Relaxed structures from a DFT study of SiH3(NiPr2) adsorbed on bare bixbyite Y2O3(111)

They can include metastable forms and reference structures, such as a clean host or a free molecule. Learned potentials proposed many of the starting structures, and made any amorphous part.

A slab (C6H17NO72SiY48), relaxed in r2SCAN+rVV10 with the first 40 atoms held:
145
Lattice="14.9658 0 0 -7.4829 12.9608 0 0 0 29" pbc="T T F"
O -0.028 6.558 5
O -1.793 9.699 5
O 1.81 9.658 5.001
O 3.585 6.307 5.317
O -3.818 6.697 5.316
O 0.222 12.912 5.317
O 9.199 3.11 5.449
O 7.665 6.412 5.45
O 10.955 0.029 5.457
O 5.573 3.434 5.451
O 2.027 3.454 5.459
O 9.457 9.473 5.458
Y 7.277 2.026 5.811
Y 9.565 5.29 5.811
Y 5.596 5.64 5.811
Y -0.003 8.639 5.75
Y -1.866 5.791 5.893
Y 3.393 8.45 5.894
Y -1.538 11.675 5.894
Y 11.103 2.109 6.04
Y 3.754 2.286 6.041
Y 1.62 5.535 6.039
Y 7.582 8.562 6.041
Y -3.504 8.785 6.039
Y 1.873 11.597 6.039
Y 0.318 2.337 6.259
Y -5.621 11.512 6.259
Y 5.294 12.068 6.259
O 1.976 0.774 6.368
O 13.301 1.325 6.368
O 7.161 10.857 6.368
O 5.379 0.816 6.641
O 11.563 4.25 6.64
O 5.496 7.889 6.642
O -0.355 4.382 6.806
O 3.86 10.463 6.805
O -3.515 11.072 6.805
O -1.696 7.598 7.076
O 1.743 7.694 7.076
O -0.058 10.624 7.076
O 7.554 2.281 7.977
O 5.68 5.271 7.974
O 9.205 5.396 7.975
O 10.999 1.902 8.215
O 3.626 2.48 8.213
O 7.813 8.576 8.208
O 0.288 2.114 8.444
O 2.002 5.121 8.362
O -4.048 8.652 8.355
O -5.804 11.647 8.441
O 2.034 12.138 8.357
O 5.505 12.159 8.441
Y 2.137 0.874 8.837
Y 5.577 1.336 8.807
Y 13.132 1.414 8.829
Y 11.015 4.17 8.82
Y 5.844 7.455 8.806
Y 7.169 10.667 8.833
Y -0.008 4.328 9.031
Y 7.479 4.316 9.015
Y -3.744 10.79 9.022
Y 3.735 10.8 9.016
Y 9.112 1.184 9.224
Y 3.948 4.473 9.216
Y 1.827 7.228 9.197
Y 9.375 7.298 9.197
Y -2.131 7.748 9.209
Y 0.303 10.932 9.201
O -0.28 6.52 9.605
O 1.973 9.448 9.592
O -1.688 9.949 9.599
O -2.013 3.504 9.698
O 5.441 9.463 9.678
O -3.437 12.937 9.68
O 7.144 0.072 9.819
O 11.321 6.165 9.829
O 3.969 6.733 9.818
O 7.395 6.354 10.048
O 5.753 3.234 10.053
O 9.283 3.362 10.053
O 13.214 0.94 10.965
O 1.702 1.039 10.96
O 7.536 10.962 10.961
O -3.969 10.509 11.243
O 3.612 11.133 11.234
O 0.291 4.266 11.283
O 9.468 0.753 11.397
O 3.385 4.377 11.373
O 9.531 7.854 11.359
O 1.667 7.313 11.61
O -1.952 7.836 11.612
O 0.313 10.755 11.64
Y -0.269 6.335 11.826
Y 2.174 9.539 11.776
Y -1.858 10.072 11.781
Y 7.379 0.079 11.988
Y -1.598 3.018 12.004
Y 3.844 6.518 11.989
Y 11.109 6.488 12.014
Y 5.594 9.989 11.995
Y -3.977 12.808 11.996
Y 11.559 0.176 12.151
Y 1.87 2.851 12.156
Y 9.371 3.009 12.219
Y 5.395 3.343 12.218
Y 7.644 6.611 12.215
Y 9.008 9.924 12.157
Y 7.492 12.93 12.274
O 9.363 5.225 12.548
O 7.3 2.235 12.577
O -2.164 5.142 12.642
O 5.742 5.521 12.585
O 3.99 8.598 12.576
O -1.972 12.116 12.58
O 3.815 1.938 12.724
O 11.385 2.329 12.728
O 7.242 8.685 12.728
O 0.044 2.022 13.021
O -5.687 11.896 13.038
O 5.665 11.928 13.03
H 1.763 5.418 13.646
H 1.075 8.295 13.803
H -2.989 6.721 14.105
H -1.524 8.176 14.104
H 0.868 4.017 14.326
Si -2.008 5.379 14.319
H -1.207 4.07 14.425
H 0.213 9.759 14.384
C 1.439 4.92 14.572
N -0.554 6.437 14.58
C 0.485 8.726 14.621
C -0.778 7.883 14.85
H 2.33 4.633 15.138
C 0.558 5.862 15.398
H 12.053 5.029 15.468
H 1.132 8.76 15.499
H 1.191 6.703 15.692
C -1.376 8.191 16.22
H -1.639 9.249 16.288
H -0.424 4.234 16.443
H -2.278 7.601 16.387
C 0.114 5.152 16.678
H -0.663 7.978 17.019
H 0.987 4.89 17.28
H -0.536 5.785 17.28

A slab (C6H17NO72SiY48), relaxed in r2SCAN+rVV10 with the first 40 atoms held:
145
Lattice="14.9658 0 0 -7.4829 12.9608 0 0 0 29" pbc="T T F"
O -0.028 6.558 5
O -1.793 9.699 5
O 1.81 9.658 5.001
O 3.585 6.307 5.317
O -3.818 6.697 5.316
O 0.222 12.912 5.317
O 9.199 3.11 5.449
O 7.665 6.412 5.45
O 10.955 0.029 5.457
O 5.573 3.434 5.451
O 2.027 3.454 5.459
O 9.457 9.473 5.458
Y 7.277 2.026 5.811
Y 9.565 5.29 5.811
Y 5.596 5.64 5.811
Y -0.003 8.639 5.75
Y -1.866 5.791 5.893
Y 3.393 8.45 5.894
Y -1.538 11.675 5.894
Y 11.103 2.109 6.04
Y 3.754 2.286 6.041
Y 1.62 5.535 6.039
Y 7.582 8.562 6.041
Y -3.504 8.785 6.039
Y 1.873 11.597 6.039
Y 0.318 2.337 6.259
Y -5.621 11.512 6.259
Y 5.294 12.068 6.259
O 1.976 0.774 6.368
O 13.301 1.325 6.368
O 7.161 10.857 6.368
O 5.379 0.816 6.641
O 11.563 4.25 6.64
O 5.496 7.889 6.642
O -0.355 4.382 6.806
O 3.86 10.463 6.805
O -3.515 11.072 6.805
O -1.696 7.598 7.076
O 1.743 7.694 7.076
O -0.058 10.624 7.076
O 7.545 2.284 7.969
O 5.678 5.273 7.968
O 9.21 5.403 7.973
O 10.999 1.896 8.217
O 3.619 2.476 8.209
O 7.82 8.576 8.213
O 0.291 2.112 8.443
O 1.999 5.136 8.354
O -4.051 8.655 8.356
O -5.805 11.649 8.441
O 2.039 12.132 8.362
O 5.51 12.156 8.439
Y 2.133 0.875 8.829
Y 5.579 1.33 8.812
Y 13.138 1.407 8.844
Y 11.012 4.158 8.809
Y 5.847 7.45 8.803
Y 7.17 10.671 8.828
Y 0.001 4.332 9.017
Y 7.473 4.321 9
Y -3.74 10.798 9.013
Y 3.737 10.796 9.031
Y 9.092 1.182 9.201
Y 3.941 4.471 9.199
Y 1.829 7.254 9.213
Y 9.384 7.296 9.221
Y -2.143 7.76 9.199
Y 0.314 10.921 9.217
O -0.291 6.538 9.602
O 1.998 9.457 9.641
O -1.693 9.945 9.585
O -2.007 3.505 9.679
O 5.458 9.458 9.67
O -3.45 12.947 9.683
O 7.141 0.06 9.82
O 11.336 6.147 9.82
O 3.959 6.72 9.797
O 5.751 3.234 10.039
O 9.264 3.376 10.035
O 7.404 6.354 10.047
O 13.228 0.919 10.983
O 1.669 1.028 10.965
O 7.507 10.993 10.976
O 0.351 4.267 11.234
O -3.978 10.533 11.226
O 3.674 11.152 11.256
O 9.45 0.776 11.355
O 3.387 4.353 11.357
O 9.588 7.824 11.384
O 0.298 10.727 11.615
O 1.66 7.329 11.685
O -1.99 7.865 11.664
Y -0.317 6.322 11.784
Y -1.861 10.083 11.765
Y 2.217 9.578 11.87
Y 7.39 0.064 12.022
Y -1.621 3.127 11.983
Y 11.208 6.353 11.993
Y 3.83 6.487 11.962
Y 5.63 9.934 11.959
Y -3.978 12.81 11.995
Y 11.468 0.266 12.117
Y 1.86 2.85 12.138
Y 9.024 9.926 12.129
Y 9.326 3.033 12.197
Y 5.388 3.334 12.205
Y 7.671 6.6 12.212
Y 0.021 0.031 12.254
O 4.063 8.546 12.429
O 7.277 2.223 12.569
O 11.35 2.411 12.623
O -2.023 5.198 12.585
O 9.374 5.22 12.584
O 5.751 5.506 12.571
O -1.982 12.121 12.574
O 3.799 1.935 12.719
O 7.277 8.678 12.692
O 0.021 2.076 13.034
O -5.71 11.905 13.027
O 5.633 11.941 13.175
H 0.607 11.494 13.95
H 9.129 0.004 14.054
H 1.463 8.483 14.125
H 3.801 12.77 14.25
H 5.26 10.046 14.401
Si 4.668 11.457 14.539
C 1.067 12.226 14.624
H 3.843 8.795 14.795
N 3.021 10.676 14.874
C 1.774 8.509 15.177
H 0.273 12.756 15.159
C 3.075 9.288 15.393
H 1.911 7.467 15.482
C 1.997 11.491 15.588
H 0.937 8.903 15.759
H 5.311 11.948 15.791
H 1.356 10.786 16.124
H 10.537 0.342 16.207
C 2.526 12.46 16.651
C 3.493 9.192 16.862
H 4.433 9.721 17.023
H 3.638 8.148 17.151
H 1.688 12.853 17.234
H 3.209 11.96 17.335
H 2.74 9.617 17.53

A slab (C6H17NO72SiY48), relaxed in r2SCAN+rVV10 with the first 40 atoms held:
145
Lattice="14.9658 0 0 -7.4829 12.9608 0 0 0 29" pbc="T T F"
O -0.028 6.558 5
O -1.793 9.699 5
O 1.81 9.658 5.001
O 3.585 6.307 5.317
O -3.818 6.697 5.316
O 0.222 12.912 5.317
O 9.199 3.11 5.449
O 7.665 6.412 5.45
O 10.955 0.029 5.457
O 5.573 3.434 5.451
O 2.027 3.454 5.459
O 9.457 9.473 5.458
Y 7.277 2.026 5.811
Y 9.565 5.29 5.811
Y 5.596 5.64 5.811
Y -0.003 8.639 5.75
Y -1.866 5.791 5.893
Y 3.393 8.45 5.894
Y -1.538 11.675 5.894
Y 11.103 2.109 6.04
Y 3.754 2.286 6.041
Y 1.62 5.535 6.039
Y 7.582 8.562 6.041
Y -3.504 8.785 6.039
Y 1.873 11.597 6.039
Y 0.318 2.337 6.259
Y -5.621 11.512 6.259
Y 5.294 12.068 6.259
O 1.976 0.774 6.368
O 13.301 1.325 6.368
O 7.161 10.857 6.368
O 5.379 0.816 6.641
O 11.563 4.25 6.64
O 5.496 7.889 6.642
O -0.355 4.382 6.806
O 3.86 10.463 6.805
O -3.515 11.072 6.805
O -1.696 7.598 7.076
O 1.743 7.694 7.076
O -0.058 10.624 7.076
O 7.555 2.284 7.979
O 5.681 5.276 7.978
O 9.205 5.401 7.977
O 10.996 1.897 8.213
O 3.625 2.483 8.215
O 7.817 8.576 8.214
O 0.293 2.106 8.442
O 2.006 5.13 8.359
O -4.056 8.65 8.356
O -5.799 11.65 8.44
O 2.026 12.141 8.363
O 5.504 12.157 8.441
Y 2.139 0.875 8.825
Y 5.583 1.344 8.814
Y 13.133 1.409 8.837
Y 11.013 4.159 8.807
Y 5.849 7.46 8.808
Y 7.171 10.67 8.84
Y 0.001 4.322 9.02
Y 7.48 4.324 9.018
Y -3.737 10.788 9.014
Y 3.726 10.798 9.024
Y 9.107 1.184 9.22
Y 3.946 4.483 9.222
Y 1.823 7.24 9.208
Y 9.38 7.299 9.226
Y -2.141 7.74 9.192
Y 0.286 10.935 9.215
O -0.292 6.516 9.601
O 1.966 9.454 9.603
O -1.703 9.918 9.579
O -2.011 3.508 9.68
O 5.444 9.467 9.682
O -3.433 12.942 9.691
O 7.137 0.086 9.846
O 11.321 6.143 9.822
O 3.967 6.739 9.814
O 5.749 3.247 10.05
O 9.285 3.367 10.057
O 7.408 6.36 10.059
O 13.212 0.939 10.966
O 1.7 1.031 10.961
O 7.549 10.966 10.967
O 0.355 4.253 11.237
O -3.948 10.56 11.242
O 3.608 11.144 11.239
O 9.478 0.754 11.401
O 3.396 4.387 11.398
O 9.591 7.836 11.395
O 1.667 7.325 11.634
O -1.984 7.829 11.619
O 0.254 10.758 11.584
Y -0.31 6.297 11.795
Y 2.153 9.559 11.804
Y -1.881 9.991 11.784
Y 7.475 0.104 12.03
Y -1.625 3.105 11.995
Y 11.207 6.351 11.994
Y 3.848 6.541 11.984
Y 5.601 9.998 11.995
Y -4.027 12.82 11.97
Y 1.865 2.847 12.143
Y 11.569 0.183 12.164
Y 9.377 3.022 12.224
Y 5.398 3.361 12.213
Y 7.68 6.62 12.227
Y 9.032 9.922 12.166
Y 7.47 12.959 12.28
O 7.305 2.249 12.547
O -2.032 5.183 12.584
O 9.384 5.216 12.589
O 5.759 5.538 12.58
O 3.995 8.616 12.567
O 3.831 1.919 12.695
O 11.38 2.336 12.722
O 7.262 8.695 12.728
O -1.959 12.115 12.772
O 0.027 2.078 13.03
O -5.694 11.923 13.023
O 5.672 11.934 13.042
H 0.397 7.941 13.767
H 1.735 11.37 13.93
H -2.624 10.356 14.027
H 2.33 9.713 14.334
Si -1.543 11.51 14.341
H -0.256 12.445 14.272
H -1.876 8.716 14.535
C 1.985 10.673 14.739
H -0.524 6.752 14.753
C -0.015 7.723 14.762
N -0.476 10.177 14.906
C -0.994 8.828 15.174
H 2.842 11.078 15.282
H 0.84 7.635 15.438
H -2.294 12.242 15.397
C 0.771 10.466 15.655
H 0.999 9.568 16.237
H 0.544 12.567 16.224
C -1.474 8.628 16.611
H -1.905 7.633 16.744
C 0.644 11.588 16.688
H -2.236 9.37 16.857
H -0.655 8.731 17.328
H -0.231 11.421 17.318
H 1.528 11.603 17.33

A slab (C6H17NO72SiY48), relaxed in r2SCAN+rVV10 with the first 40 atoms held:
145
Lattice="14.9658 0 0 -7.4829 12.9608 0 0 0 29" pbc="T T F"
O -0.028 6.558 5
O -1.793 9.699 5
O 1.81 9.658 5.001
O 3.585 6.307 5.317
O -3.818 6.697 5.316
O 0.222 12.912 5.317
O 9.199 3.11 5.449
O 7.665 6.412 5.45
O 10.955 0.029 5.457
O 5.573 3.434 5.451
O 2.027 3.454 5.459
O 9.457 9.473 5.458
Y 7.277 2.026 5.811
Y 9.565 5.29 5.811
Y 5.596 5.64 5.811
Y -0.003 8.639 5.75
Y -1.866 5.791 5.893
Y 3.393 8.45 5.894
Y -1.538 11.675 5.894
Y 11.103 2.109 6.04
Y 3.754 2.286 6.041
Y 1.62 5.535 6.039
Y 7.582 8.562 6.041
Y -3.504 8.785 6.039
Y 1.873 11.597 6.039
Y 0.318 2.337 6.259
Y -5.621 11.512 6.259
Y 5.294 12.068 6.259
O 1.976 0.774 6.368
O 13.301 1.325 6.368
O 7.161 10.857 6.368
O 5.379 0.816 6.641
O 11.563 4.25 6.64
O 5.496 7.889 6.642
O -0.355 4.382 6.806
O 3.86 10.463 6.805
O -3.515 11.072 6.805
O -1.696 7.598 7.076
O 1.743 7.694 7.076
O -0.058 10.624 7.076
O 7.549 2.281 7.977
O 5.68 5.272 7.977
O 9.209 5.402 7.981
O 10.998 1.901 8.215
O 3.625 2.482 8.214
O 7.82 8.572 8.215
O 0.289 2.118 8.441
O 2.01 5.123 8.36
O -4.053 8.644 8.362
O -5.805 11.649 8.438
O 2.03 12.134 8.354
O 5.504 12.161 8.438
Y 2.133 0.875 8.835
Y 5.574 1.335 8.809
Y 13.134 1.414 8.818
Y 11.006 4.167 8.82
Y 5.851 7.456 8.809
Y 7.171 10.669 8.832
Y 0 4.339 9.024
Y 7.476 4.315 9.016
Y -3.741 10.788 9.021
Y 3.732 10.8 9.012
Y 9.105 1.176 9.219
Y 3.949 4.475 9.225
Y 1.833 7.231 9.197
Y 9.383 7.291 9.224
Y -2.137 7.745 9.214
Y 0.295 10.922 9.202
O -0.272 6.533 9.583
O 1.972 9.449 9.595
O -1.692 9.945 9.597
O -2.011 3.513 9.69
O 5.442 9.466 9.672
O -3.447 12.941 9.678
O 7.14 0.062 9.816
O 3.976 6.733 9.823
O 11.318 6.14 9.874
O 9.273 3.355 10.044
O 5.749 3.235 10.059
O 7.404 6.354 10.059
O 13.222 0.942 10.952
O 1.685 1.05 10.962
O 7.536 10.979 10.959
O -3.985 10.517 11.237
O 3.612 11.137 11.225
O 0.301 4.279 11.269
O 9.459 0.743 11.39
O 3.381 4.386 11.393
O 9.57 7.836 11.4
O 1.681 7.323 11.623
O -1.983 7.817 11.568
O 0.306 10.735 11.669
Y -0.271 6.361 11.818
Y 2.178 9.536 11.777
Y -1.875 10.069 11.797
Y 7.375 0.07 11.988
Y -1.617 3.041 11.955
Y 3.854 6.53 11.994
Y 5.594 10 11.984
Y -3.989 12.813 11.99
Y 11.557 0.181 12.132
Y 11.151 6.474 12.055
Y 1.852 2.854 12.153
Y 9.361 3.001 12.207
Y 5.388 3.34 12.226
Y 7.66 6.605 12.226
Y 9.006 9.929 12.155
Y 7.48 12.946 12.282
O 9.384 5.207 12.544
O 7.291 2.226 12.58
O 5.754 5.518 12.594
O 4 8.609 12.574
O -1.987 12.13 12.553
O 3.798 1.942 12.724
O 11.381 2.337 12.665
O 7.233 8.683 12.692
O -2.018 5.156 12.795
O 0.003 2.065 13.02
O -5.699 11.9 13.043
O 5.66 11.94 13.026
H -3.123 9.407 13.927
H -0.781 6.72 13.974
H -1.398 8.858 13.958
H 9.475 7.711 14.084
Si -1.918 5.527 14.459
C -2.247 9.205 14.56
H 12.087 4.413 14.852
H 10.334 5.5 14.879
N -3.072 6.859 14.87
C 9.476 7.42 15.142
H -1.985 10.134 15.069
H -0.805 5.069 15.368
C 10.586 6.41 15.428
H 8.496 6.989 15.368
C -2.59 8.094 15.547
H 9.557 8.338 15.729
H -0.528 7.57 15.99
H -3.426 8.472 16.141
C -1.431 7.874 16.519
C 10.631 6.051 16.91
H 11.39 5.289 17.089
H -1.22 8.796 17.066
H 9.666 5.654 17.232
H -1.676 7.097 17.243
H 10.851 6.92 17.535
